Relaxed structures from a DFT study of Na on Mo's site in free-standing monolayer 2H-MoS2

They can include metastable forms and reference structures, such as a clean host or a free molecule. Learned potentials proposed many of the starting structures, and made any amorphous part.

A slab (Mo35NaS72, charge -1, net moment 2 μB), relaxed in r2SCAN+rVV10:
108
Lattice="19.0338 0 0 -9.5169 16.4837 0 0 0 19" pbc="T T F"
S 6.344 1.834 7.946
S 9.519 1.835 7.946
S 12.694 1.834 7.946
S 0.002 2.056 7.906
S 4.761 4.576 7.946
S 7.934 4.58 7.946
S 11.105 4.58 7.946
S 14.277 4.576 7.946
S -1.601 4.663 7.942
S 1.604 4.663 7.942
S -3.174 7.348 7.94
S 3.178 7.348 7.94
S 6.349 7.325 7.946
S 9.519 7.326 7.946
S 12.689 7.325 7.946
S 0.002 7.365 7.937
S -4.74 10.06 7.941
S -1.578 10.078 7.94
S 1.581 10.078 7.939
S 4.744 10.06 7.939
S 7.936 10.075 7.945
S 11.102 10.075 7.946
S -6.278 12.765 7.943
S -3.137 12.802 7.938
S 0.002 12.814 7.94
S 3.141 12.802 7.937
S 6.282 12.765 7.941
S -7.734 15.456 7.906
S -4.676 15.541 7.942
S 4.679 15.541 7.942
S 7.738 15.457 7.906
S -1.563 15.561 7.941
S 1.567 15.561 7.94
S 3.139 1.812 7.971
S 15.899 1.812 7.97
S 9.519 12.862 7.97
Na 0.002 0 9.498
Mo 9.519 -0.001 9.502
Mo 4.752 2.743 9.501
Mo 7.932 2.749 9.501
Mo 11.106 2.749 9.501
Mo 14.286 2.743 9.501
Mo -1.563 2.853 9.5
Mo 1.568 2.853 9.5
Mo -3.187 5.533 9.501
Mo 3.191 5.533 9.501
Mo 6.347 5.494 9.501
Mo 9.519 5.495 9.501
Mo 12.69 5.494 9.501
Mo 0.002 5.56 9.501
Mo -4.755 8.243 9.502
Mo 4.759 8.243 9.5
Mo 7.934 8.242 9.501
Mo 11.104 8.242 9.501
Mo -1.584 8.261 9.501
Mo 1.588 8.261 9.501
Mo -6.318 10.956 9.501
Mo -3.155 10.981 9.502
Mo 0.002 10.99 9.502
Mo 3.158 10.981 9.501
Mo 6.322 10.956 9.5
Mo 9.519 11 9.5
Mo -7.827 13.702 9.5
Mo -4.701 13.705 9.502
Mo -1.569 13.728 9.502
Mo 1.573 13.728 9.501
Mo 4.705 13.705 9.5
Mo 7.831 13.702 9.5
Mo -6.262 16.414 9.501
Mo 6.266 16.414 9.5
Mo -3.129 16.48 9.502
Mo 3.133 16.48 9.501
S 3.139 1.812 11.031
S 15.9 1.811 11.03
S 9.519 12.862 11.03
S 6.344 1.835 11.056
S 9.519 1.835 11.056
S 12.694 1.835 11.056
S 0.002 2.055 11.093
S 4.761 4.576 11.056
S 7.933 4.58 11.056
S 11.104 4.58 11.057
S 14.277 4.575 11.056
S -1.6 4.663 11.06
S 1.604 4.663 11.059
S -3.174 7.348 11.062
S 3.178 7.348 11.062
S 6.349 7.325 11.055
S 9.519 7.326 11.056
S 12.688 7.325 11.056
S 0.002 7.365 11.065
S -4.74 10.06 11.063
S -1.578 10.077 11.064
S 1.582 10.078 11.063
S 4.744 10.06 11.062
S 7.936 10.075 11.055
S 11.101 10.075 11.056
S -6.279 12.766 11.06
S -3.138 12.802 11.066
S 0.002 12.814 11.064
S 3.142 12.802 11.065
S 6.283 12.766 11.059
S -7.736 15.457 11.094
S -4.677 15.541 11.06
S 4.68 15.541 11.059
S 7.74 15.457 11.093
S -1.564 15.562 11.063
S 1.568 15.561 11.062

A slab (Mo35NaS72, charge -1), relaxed in r2SCAN+rVV10:
108
Lattice="19.0338 0 0 -9.5169 16.4837 0 0 0 19" pbc="T T F"
S 6.349 1.829 7.943
S 9.521 1.829 7.946
S 12.705 1.827 7.947
S -0.015 2.075 7.898
S 1.604 4.649 7.948
S 4.764 4.575 7.947
S 7.935 4.575 7.945
S 11.108 4.571 7.946
S 14.283 4.561 7.947
S -1.6 4.685 7.935
S 3.175 7.344 7.939
S 6.347 7.32 7.945
S 9.519 7.317 7.944
S 12.689 7.317 7.946
S -3.18 7.352 7.941
S 0 7.368 7.936
S -4.75 10.064 7.939
S -1.589 10.081 7.939
S 1.575 10.075 7.939
S 4.74 10.055 7.939
S 7.933 10.064 7.946
S 11.104 10.063 7.943
S -6.308 12.777 7.945
S -3.159 12.808 7.937
S -0.011 12.812 7.939
S 3.132 12.793 7.936
S 6.288 12.763 7.948
S -7.801 15.489 7.927
S 4.656 15.52 7.935
S 7.707 15.452 7.897
S -4.707 15.552 7.945
S -1.578 15.559 7.939
S 1.556 15.555 7.941
S 3.154 1.831 7.958
S 15.935 1.784 7.988
S 9.505 12.829 7.958
Na 18.982 0.025 9.499
Mo 4.761 2.739 9.5
Mo 7.934 2.745 9.5
Mo 11.112 2.741 9.5
Mo 14.301 2.728 9.5
Mo 1.609 2.829 9.5
Mo -1.522 2.888 9.5
Mo -3.189 5.533 9.5
Mo 3.189 5.53 9.5
Mo 6.35 5.491 9.5
Mo 9.521 5.487 9.5
Mo 12.695 5.484 9.5
Mo -0.002 5.564 9.5
Mo -4.761 8.245 9.5
Mo 4.756 8.239 9.5
Mo 7.933 8.233 9.5
Mo 11.103 8.233 9.5
Mo -1.589 8.263 9.5
Mo 1.585 8.259 9.5
Mo -3.167 10.985 9.5
Mo -0.007 10.989 9.5
Mo 3.153 10.975 9.5
Mo 6.318 10.951 9.5
Mo 9.522 10.984 9.5
Mo 12.704 10.959 9.5
Mo -7.875 13.716 9.5
Mo -4.726 13.713 9.5
Mo -1.584 13.727 9.5
Mo 1.562 13.721 9.5
Mo 4.693 13.696 9.5
Mo 7.867 13.668 9.5
Mo -6.304 16.439 9.5
Mo 6.251 16.351 9.5
Mo -3.143 16.479 9.5
Mo -0.008 16.477 9.5
Mo 3.127 16.471 9.5
S 3.154 1.831 11.042
S 15.935 1.784 11.013
S 9.505 12.829 11.042
S 6.349 1.829 11.057
S 9.521 1.829 11.055
S 12.705 1.827 11.054
S -0.015 2.075 11.102
S 1.604 4.649 11.053
S 4.764 4.575 11.054
S 7.935 4.575 11.056
S 11.108 4.571 11.055
S 14.283 4.561 11.054
S -1.6 4.685 11.066
S 3.175 7.344 11.062
S 6.347 7.32 11.056
S 9.519 7.317 11.056
S 12.689 7.317 11.055
S -3.181 7.352 11.06
S 0 7.368 11.065
S -4.751 10.065 11.061
S -1.589 10.081 11.062
S 1.575 10.075 11.062
S 4.741 10.055 11.062
S 7.933 10.064 11.054
S 11.104 10.063 11.057
S -6.308 12.778 11.056
S -3.159 12.808 11.063
S -0.012 12.812 11.062
S 3.132 12.793 11.065
S 6.289 12.763 11.053
S -7.802 15.489 11.073
S 4.656 15.52 11.066
S 7.708 15.452 11.103
S -4.707 15.552 11.055
S -1.579 15.559 11.062
S 1.556 15.555 11.06

A slab (Mo35NaS72, charge -1, net moment 2 μB), relaxed in HSE06:
108
Lattice="18.902 0 0 -9.451 16.3696 0 0 0 19" pbc="T T F"
S 0 2.059 7.914
S -1.592 4.637 7.949
S 1.592 4.637 7.948
S -3.155 7.298 7.948
S 0 7.316 7.944
S 3.155 7.298 7.948
S -4.708 9.988 7.948
S -1.568 10.007 7.947
S 1.569 10.008 7.947
S 4.708 9.988 7.948
S -6.232 12.673 7.949
S -3.115 12.711 7.944
S 0 12.724 7.947
S 3.115 12.711 7.944
S 6.231 12.673 7.949
S -7.668 15.34 7.913
S 7.668 15.34 7.915
S -4.64 15.43 7.949
S 4.64 15.429 7.949
S -1.553 15.453 7.948
S 1.554 15.453 7.948
S 3.115 1.798 7.981
S 6.299 1.821 7.954
S 9.452 1.822 7.954
S 12.604 1.821 7.955
S 15.788 1.797 7.981
S 4.727 4.544 7.954
S 7.877 4.547 7.954
S 11.026 4.547 7.954
S 14.176 4.544 7.955
S 6.304 7.274 7.954
S 9.451 7.274 7.954
S 12.599 7.273 7.954
S 7.879 10.004 7.954
S 11.023 10.004 7.954
S 9.451 12.772 7.981
Na 0 0 9.499
Mo 4.719 2.724 9.5
Mo 7.876 2.73 9.501
Mo 11.027 2.73 9.501
Mo 14.184 2.724 9.501
Mo -1.555 2.844 9.501
Mo 1.557 2.844 9.5
Mo -3.167 5.496 9.501
Mo 0 5.526 9.501
Mo 3.168 5.497 9.501
Mo 6.302 5.455 9.501
Mo 9.451 5.456 9.501
Mo 12.6 5.455 9.501
Mo -4.724 8.186 9.501
Mo -1.575 8.204 9.501
Mo 1.575 8.204 9.501
Mo 4.724 8.186 9.501
Mo 7.878 8.184 9.501
Mo 11.025 8.184 9.501
Mo -6.274 10.878 9.501
Mo -3.134 10.903 9.501
Mo 0 10.913 9.501
Mo 3.134 10.903 9.501
Mo 6.275 10.878 9.501
Mo 9.451 10.921 9.501
Mo -7.767 13.6 9.5
Mo -4.666 13.607 9.501
Mo -1.559 13.632 9.501
Mo 1.559 13.631 9.501
Mo 4.666 13.607 9.501
Mo 7.767 13.599 9.501
Mo -6.211 16.296 9.5
Mo 6.211 16.294 9.501
Mo -3.107 16.364 9.501
Mo 0 16.367 9.501
Mo 3.107 16.364 9.502
S 3.115 1.798 11.02
S 6.299 1.821 11.047
S 9.451 1.822 11.048
S 12.604 1.821 11.048
S 15.789 1.798 11.021
S 4.727 4.544 11.047
S 7.877 4.548 11.048
S 11.026 4.547 11.049
S 14.176 4.544 11.048
S 6.304 7.274 11.047
S 9.451 7.274 11.048
S 12.599 7.273 11.048
S 7.879 10.004 11.047
S 11.023 10.004 11.047
S 9.452 12.773 11.021
S 0 2.058 11.086
S -1.591 4.637 11.053
S 1.592 4.636 11.053
S -3.155 7.298 11.054
S 0 7.316 11.058
S 3.155 7.298 11.054
S -4.708 9.988 11.054
S -1.569 10.007 11.055
S 1.569 10.007 11.055
S 4.708 9.988 11.054
S -6.232 12.673 11.052
S -3.115 12.712 11.057
S 0 12.724 11.055
S 3.115 12.711 11.058
S 6.232 12.672 11.053
S -7.668 15.34 11.087
S 7.669 15.34 11.087
S -4.64 15.43 11.052
S 4.64 15.429 11.053
S -1.554 15.453 11.054
S 1.553 15.452 11.054

A slab (Mo35NaS72, charge -1), relaxed in HSE06:
108
Lattice="18.902 0 0 -9.451 16.3696 0 0 0 19" pbc="T T F"
S -0.013 2.082 7.903
S -1.586 4.662 7.941
S -3.156 7.305 7.948
S 0.004 7.323 7.943
S 3.157 7.296 7.947
S -4.714 9.997 7.947
S -1.574 10.014 7.947
S 1.567 10.009 7.947
S 4.711 9.988 7.947
S -3.134 12.722 7.946
S -0.009 12.726 7.947
S 3.112 12.705 7.944
S 7.643 15.341 7.905
S -7.736 15.379 7.941
S 1.547 15.45 7.949
S 4.621 15.412 7.942
S -1.564 15.453 7.947
S 3.137 1.823 7.967
S 6.311 1.819 7.951
S 9.458 1.819 7.954
S 12.619 1.817 7.955
S 15.829 1.774 7.999
S 4.735 4.546 7.955
S 7.884 4.546 7.952
S 11.034 4.542 7.954
S 14.187 4.532 7.955
S 1.597 4.623 7.955
S 6.307 7.272 7.953
S 9.456 7.269 7.953
S 12.604 7.269 7.954
S 7.881 9.995 7.955
S 11.031 9.994 7.952
S -6.26 12.689 7.953
S 6.246 12.675 7.956
S 9.441 12.74 7.967
S -4.668 15.446 7.952
Na 18.85 0.03 9.5
Mo 4.734 2.723 9.5
Mo 7.884 2.729 9.5
Mo 11.038 2.724 9.501
Mo 14.204 2.712 9.501
Mo 1.605 2.819 9.5
Mo -1.51 2.882 9.5
Mo 12.61 5.448 9.5
Mo -3.164 5.5 9.5
Mo 0.002 5.532 9.5
Mo 3.17 5.496 9.5
Mo 6.31 5.455 9.5
Mo 9.459 5.452 9.5
Mo -4.725 8.191 9.5
Mo -1.575 8.21 9.5
Mo 1.578 8.205 9.5
Mo 4.726 8.184 9.5
Mo 7.881 8.177 9.501
Mo 11.029 8.177 9.501
Mo -6.282 10.884 9.501
Mo -3.142 10.912 9.5
Mo -0.004 10.915 9.5
Mo 3.134 10.901 9.501
Mo 6.276 10.877 9.501
Mo 9.46 10.907 9.501
Mo -7.816 13.619 9.501
Mo -4.689 13.62 9.501
Mo -1.57 13.634 9.5
Mo 1.554 13.628 9.501
Mo 4.661 13.602 9.501
Mo 7.814 13.57 9.501
Mo 6.201 16.236 9.501
Mo -6.251 16.327 9.5
Mo -3.116 16.367 9.5
Mo -0.005 16.365 9.5
Mo 3.106 16.359 9.501
S 3.137 1.823 11.034
S 6.31 1.819 11.049
S 9.458 1.819 11.047
S 12.619 1.817 11.046
S 15.83 1.774 11.002
S 4.735 4.546 11.045
S 7.884 4.546 11.048
S 11.034 4.542 11.047
S 14.187 4.533 11.046
S 1.597 4.623 11.045
S 6.307 7.271 11.048
S 9.456 7.268 11.048
S 12.605 7.269 11.047
S 7.881 9.995 11.046
S 11.031 9.994 11.049
S -6.26 12.689 11.049
S 6.246 12.675 11.046
S 9.441 12.74 11.035
S -4.668 15.446 11.049
S -0.013 2.082 11.097
S -1.586 4.662 11.059
S -3.155 7.305 11.052
S 0.004 7.322 11.057
S 3.156 7.296 11.054
S -4.714 9.997 11.054
S -1.574 10.014 11.054
S 1.567 10.008 11.054
S 4.711 9.988 11.054
S -3.134 12.722 11.055
S -0.009 12.726 11.054
S 3.111 12.705 11.058
S 7.643 15.341 11.097
S -7.736 15.38 11.06
S 1.547 15.45 11.052
S 4.621 15.412 11.06
S -1.564 15.453 11.054

A slab (Mo35NaS72, charge -1), relaxed in HSE06:
108
Lattice="18.902 0 0 -9.451 16.3696 0 0 0 19" pbc="T T F"
S 0.004 2.063 7.915
S -1.595 4.634 7.949
S 1.589 4.646 7.948
S -3.155 7.299 7.947
S 0 7.318 7.945
S 3.155 7.3 7.949
S -4.707 9.987 7.946
S -1.566 10.008 7.947
S 1.572 10.01 7.947
S 4.712 9.992 7.947
S -6.235 12.671 7.947
S -3.113 12.709 7.943
S 0.004 12.726 7.946
S 3.123 12.716 7.944
S -7.663 15.342 7.914
S -4.633 15.423 7.947
S 7.691 15.353 7.91
S -1.551 15.452 7.948
S 1.559 15.454 7.947
S 3.096 1.788 7.989
S 6.29 1.82 7.955
S 9.447 1.821 7.954
S 12.599 1.822 7.954
S 15.773 1.803 7.975
S 4.721 4.538 7.956
S 7.872 4.545 7.955
S 11.021 4.547 7.953
S 14.172 4.548 7.954
S 6.3 7.27 7.954
S 9.448 7.271 7.953
S 12.598 7.273 7.954
S 7.877 9.999 7.953
S 11.025 9.999 7.953
S 6.245 12.682 7.951
S 9.448 12.758 7.975
S 4.655 15.437 7.951
Na 0.009 0.005 9.501
Mo 4.709 2.718 9.502
Mo 7.87 2.727 9.501
Mo 11.022 2.73 9.501
Mo 14.178 2.727 9.501
Mo -1.579 2.838 9.501
Mo 1.532 2.857 9.502
Mo -3.169 5.499 9.501
Mo -0.002 5.528 9.502
Mo 3.166 5.497 9.502
Mo 6.297 5.452 9.502
Mo 9.447 5.454 9.501
Mo 12.596 5.455 9.501
Mo -4.723 8.186 9.5
Mo -1.575 8.205 9.501
Mo 1.576 8.207 9.501
Mo 4.725 8.188 9.501
Mo 7.875 8.18 9.5
Mo 11.023 8.181 9.5
Mo -6.273 10.875 9.5
Mo -3.132 10.903 9.5
Mo 0.003 10.915 9.5
Mo 3.138 10.907 9.5
Mo 6.278 10.882 9.5
Mo 9.451 10.914 9.499
Mo -7.781 13.583 9.5
Mo -4.664 13.604 9.5
Mo -1.556 13.631 9.5
Mo 1.564 13.634 9.5
Mo 4.677 13.613 9.499
Mo 7.79 13.604 9.499
Mo -6.211 16.267 9.501
Mo 6.226 16.314 9.5
Mo -3.107 16.363 9.501
Mo 0.003 16.367 9.5
Mo 3.113 16.366 9.5
S 3.096 1.787 11.014
S 6.291 1.819 11.048
S 9.448 1.821 11.048
S 12.599 1.821 11.047
S 15.772 1.802 11.026
S 4.721 4.538 11.049
S 7.873 4.545 11.048
S 11.022 4.547 11.048
S 14.172 4.548 11.047
S 6.301 7.271 11.048
S 9.449 7.272 11.048
S 12.597 7.273 11.047
S 7.877 10 11.047
S 11.025 9.999 11.046
S 6.245 12.682 11.048
S 9.447 12.758 11.024
S 4.655 15.436 11.048
S 0.003 2.062 11.089
S -1.595 4.634 11.054
S 1.588 4.646 11.056
S -3.155 7.299 11.054
S -0.001 7.319 11.058
S 3.156 7.301 11.054
S -4.707 9.988 11.053
S -1.566 10.009 11.054
S 1.572 10.011 11.055
S 4.712 9.993 11.053
S -6.235 12.671 11.052
S -3.113 12.709 11.057
S 0.005 12.726 11.054
S 3.124 12.717 11.056
S -7.663 15.341 11.087
S -4.633 15.421 11.055
S 7.691 15.352 11.09
S -1.55 15.452 11.053
S 1.559 15.454 11.053

A slab (Mo35NaS72, charge -2, net moment 1 μB), relaxed in r2SCAN+rVV10:
108
Lattice="19.0338 0 0 -9.5169 16.4837 0 0 0 19" pbc="T T F"
S 0.002 2.082 7.899
S -1.6 4.678 7.94
S 1.603 4.677 7.943
S -3.177 7.359 7.947
S 0.001 7.379 7.941
S 3.178 7.357 7.946
S -1.581 10.087 7.95
S 1.58 10.086 7.947
S 4.744 10.067 7.947
S -0.001 12.817 7.95
S 3.142 12.805 7.944
S -7.75 15.472 7.926
S 4.679 15.536 7.941
S 7.756 15.472 7.92
S 1.565 15.56 7.948
S 3.127 1.808 7.984
S 6.338 1.831 7.957
S 9.516 1.833 7.956
S 12.695 1.832 7.95
S 15.909 1.81 7.976
S 4.757 4.575 7.955
S 7.93 4.579 7.956
S 11.104 4.58 7.954
S 14.278 4.577 7.95
S 6.347 7.326 7.956
S 9.518 7.326 7.957
S 12.689 7.328 7.956
S -4.743 10.069 7.952
S 7.933 10.073 7.957
S 11.105 10.074 7.96
S -6.293 12.776 7.96
S -3.142 12.805 7.951
S 6.296 12.775 7.952
S 9.52 12.841 7.972
S -4.677 15.536 7.951
S -1.567 15.56 7.952
Na 0.001 0.031 9.502
Mo 4.745 2.74 9.509
Mo 7.928 2.747 9.51
Mo 11.107 2.748 9.507
Mo 14.289 2.74 9.501
Mo -1.565 2.872 9.498
Mo 1.566 2.873 9.502
Mo -3.186 5.542 9.503
Mo 3.188 5.543 9.506
Mo 6.343 5.494 9.51
Mo 9.518 5.494 9.51
Mo 12.692 5.494 9.507
Mo 0.001 5.574 9.502
Mo 7.932 8.241 9.512
Mo 11.104 8.241 9.513
Mo -4.755 8.25 9.511
Mo -1.585 8.27 9.508
Mo 1.587 8.27 9.507
Mo 4.757 8.25 9.509
Mo -6.318 10.962 9.515
Mo -3.157 10.985 9.515
Mo 0.001 10.995 9.512
Mo 3.158 10.985 9.509
Mo 6.319 10.962 9.51
Mo 9.518 10.993 9.513
Mo -7.864 13.695 9.513
Mo -4.704 13.708 9.516
Mo -1.57 13.728 9.515
Mo 1.572 13.728 9.51
Mo 4.706 13.708 9.506
Mo 7.865 13.695 9.507
Mo -6.266 16.398 9.511
Mo 6.268 16.399 9.501
Mo -3.132 16.476 9.513
Mo 0.001 16.481 9.511
Mo 3.133 16.476 9.505
S 3.122 1.812 11.03
S 15.911 1.811 11.023
S 9.515 12.844 11.049
S 6.337 1.834 11.065
S 9.519 1.835 11.063
S 12.7 1.832 11.058
S -0.001 2.083 11.101
S 4.753 4.575 11.061
S 7.93 4.579 11.064
S 11.107 4.578 11.062
S 14.282 4.573 11.057
S -1.599 4.674 11.062
S 1.599 4.675 11.064
S 6.344 7.326 11.064
S 9.517 7.324 11.066
S 12.691 7.324 11.064
S -3.174 7.353 11.068
S 0.001 7.374 11.071
S 3.176 7.355 11.068
S -4.742 10.065 11.076
S -1.578 10.082 11.074
S 1.582 10.083 11.072
S 4.744 10.067 11.071
S 7.93 10.073 11.065
S 11.103 10.072 11.068
S -6.295 12.777 11.07
S -3.141 12.805 11.08
S 0.003 12.817 11.075
S 3.145 12.806 11.073
S 6.295 12.778 11.062
S -7.755 15.477 11.094
S -4.679 15.539 11.077
S 4.682 15.54 11.066
S 7.754 15.478 11.086
S -1.564 15.562 11.074
S 1.57 15.562 11.069

A slab (Mo35NaS72, charge -2, net moment 3 μB), relaxed in r2SCAN+rVV10:
108
Lattice="19.0338 0 0 -9.5169 16.4837 0 0 0 19" pbc="T T F"
S 6.34 1.83 7.947
S 9.518 1.832 7.946
S 12.695 1.83 7.946
S 0.002 2.031 7.891
S 4.756 4.576 7.948
S 7.931 4.578 7.946
S 11.105 4.579 7.945
S 14.281 4.576 7.946
S -1.594 4.652 7.94
S 1.597 4.652 7.941
S -3.172 7.346 7.94
S 3.175 7.346 7.941
S 6.346 7.326 7.947
S 9.518 7.328 7.946
S 12.69 7.326 7.946
S 0.002 7.363 7.937
S -4.741 10.063 7.94
S -1.578 10.078 7.938
S 1.581 10.077 7.939
S 4.743 10.063 7.941
S 7.933 10.078 7.947
S 11.103 10.079 7.947
S -6.285 12.777 7.941
S -3.14 12.803 7.937
S 0.001 12.813 7.938
S 3.142 12.803 7.937
S 6.288 12.776 7.941
S -7.758 15.468 7.893
S -4.69 15.54 7.94
S 4.692 15.54 7.94
S 7.76 15.469 7.892
S -1.567 15.559 7.94
S 1.57 15.559 7.94
S 3.137 1.811 7.973
S 15.9 1.81 7.971
S 9.518 12.863 7.972
Na 0.001 0.001 9.497
Mo 4.75 2.742 9.501
Mo 7.931 2.746 9.5
Mo 11.106 2.747 9.499
Mo 14.286 2.742 9.499
Mo -1.569 2.846 9.5
Mo 1.572 2.846 9.502
Mo -3.181 5.531 9.5
Mo 3.184 5.531 9.501
Mo 6.344 5.494 9.501
Mo 9.518 5.495 9.5
Mo 12.692 5.494 9.499
Mo 0.001 5.555 9.501
Mo -4.753 8.245 9.499
Mo 4.756 8.245 9.501
Mo 7.932 8.244 9.5
Mo 11.104 8.244 9.5
Mo -1.584 8.261 9.5
Mo 1.586 8.261 9.501
Mo -6.316 10.963 9.5
Mo -3.154 10.981 9.499
Mo 0.001 10.989 9.5
Mo 3.157 10.981 9.5
Mo 6.319 10.963 9.501
Mo 9.518 11 9.501
Mo -7.836 13.7 9.501
Mo -4.705 13.707 9.5
Mo -1.57 13.726 9.5
Mo 1.572 13.726 9.5
Mo 4.707 13.707 9.501
Mo 7.839 13.701 9.502
Mo -6.265 16.421 9.502
Mo 6.268 16.421 9.5
Mo -3.135 16.474 9.5
Mo 0.001 16.479 9.5
Mo 3.137 16.474 9.5
S 3.138 1.811 11.031
S 15.899 1.81 11.028
S 9.518 12.862 11.031
S 6.341 1.83 11.054
S 9.519 1.832 11.053
S 12.695 1.831 11.053
S 0.001 2.028 11.109
S 4.756 4.576 11.055
S 7.932 4.578 11.054
S 11.106 4.578 11.053
S 14.28 4.576 11.053
S -1.595 4.652 11.061
S 1.597 4.652 11.061
S -3.172 7.347 11.059
S 3.175 7.347 11.061
S 6.347 7.326 11.054
S 9.518 7.327 11.054
S 12.69 7.326 11.053
S 0.001 7.363 11.064
S -4.74 10.062 11.06
S -1.578 10.078 11.061
S 1.581 10.078 11.061
S 4.743 10.063 11.061
S 7.933 10.078 11.054
S 11.104 10.078 11.054
S -6.285 12.776 11.061
S -3.139 12.802 11.063
S 0.001 12.813 11.061
S 3.142 12.803 11.064
S 6.287 12.776 11.061
S -7.759 15.47 11.109
S -4.689 15.539 11.062
S 4.692 15.54 11.06
S 7.763 15.47 11.108
S -1.567 15.559 11.06
S 1.57 15.559 11.06

A slab (Mo35NaS72, charge -2, net moment 3 μB), relaxed in HSE06:
108
Lattice="18.902 0 0 -9.451 16.3696 0 0 0 19" pbc="T T F"
S 0.002 2.03 7.897
S -1.584 4.624 7.948
S 1.586 4.624 7.948
S -3.151 7.296 7.949
S 0 7.313 7.945
S 3.152 7.296 7.949
S -4.708 9.992 7.949
S -1.568 10.007 7.948
S 1.569 10.007 7.948
S 4.709 9.991 7.949
S -6.239 12.685 7.948
S -3.118 12.713 7.945
S 0 12.724 7.947
S 3.118 12.712 7.945
S 6.239 12.684 7.948
S -7.695 15.356 7.901
S -4.654 15.43 7.948
S 4.654 15.429 7.948
S 7.692 15.353 7.896
S -1.557 15.451 7.949
S 1.557 15.451 7.949
S 3.115 1.798 7.983
S 6.297 1.817 7.956
S 9.451 1.819 7.955
S 12.606 1.817 7.955
S 15.789 1.797 7.983
S 4.723 4.544 7.956
S 7.876 4.546 7.955
S 11.027 4.546 7.955
S 14.18 4.544 7.955
S 6.302 7.274 7.956
S 9.451 7.276 7.955
S 12.601 7.275 7.955
S 7.877 10.007 7.956
S 11.025 10.007 7.956
S 9.451 12.773 7.983
Na 18.897 0.001 9.499
Mo 4.718 2.724 9.501
Mo 7.875 2.728 9.501
Mo 11.028 2.728 9.501
Mo 14.185 2.723 9.5
Mo -1.561 2.834 9.501
Mo 1.563 2.834 9.501
Mo -3.16 5.494 9.501
Mo 0.001 5.52 9.501
Mo 3.162 5.494 9.501
Mo 6.3 5.455 9.501
Mo 9.452 5.456 9.501
Mo 12.603 5.455 9.501
Mo -4.721 8.187 9.501
Mo -1.574 8.204 9.501
Mo 1.574 8.204 9.501
Mo 4.722 8.187 9.501
Mo 7.877 8.185 9.501
Mo 11.026 8.186 9.501
Mo -6.273 10.885 9.501
Mo -3.133 10.904 9.501
Mo 0 10.913 9.501
Mo 3.133 10.904 9.501
Mo 6.273 10.884 9.501
Mo 9.451 10.922 9.501
Mo -7.778 13.599 9.501
Mo -4.671 13.61 9.501
Mo -1.559 13.63 9.501
Mo 1.559 13.63 9.501
Mo 4.671 13.609 9.501
Mo 7.777 13.599 9.501
Mo -6.215 16.306 9.502
Mo 6.216 16.304 9.5
Mo -3.113 16.36 9.501
Mo 0 16.365 9.501
Mo 3.113 16.359 9.5
S 3.116 1.799 11.02
S 6.298 1.817 11.046
S 9.452 1.819 11.046
S 12.606 1.817 11.046
S 15.789 1.796 11.018
S 4.723 4.544 11.047
S 7.876 4.546 11.047
S 11.027 4.546 11.047
S 14.18 4.543 11.046
S 6.302 7.274 11.047
S 9.451 7.276 11.047
S 12.601 7.274 11.046
S 7.877 10.007 11.046
S 11.025 10.007 11.046
S 9.45 12.773 11.02
S 0.001 2.029 11.104
S -1.584 4.623 11.054
S 1.585 4.624 11.054
S -3.152 7.295 11.053
S 0 7.313 11.057
S 3.152 7.296 11.053
S -4.708 9.992 11.053
S -1.568 10.007 11.055
S 1.569 10.007 11.055
S 4.709 9.992 11.053
S -6.239 12.685 11.054
S -3.118 12.713 11.057
S 0 12.724 11.055
S 3.118 12.713 11.057
S 6.239 12.684 11.054
S -7.696 15.357 11.101
S -4.654 15.43 11.055
S 4.655 15.43 11.053
S 7.693 15.353 11.104
S -1.556 15.451 11.053
S 1.557 15.451 11.053
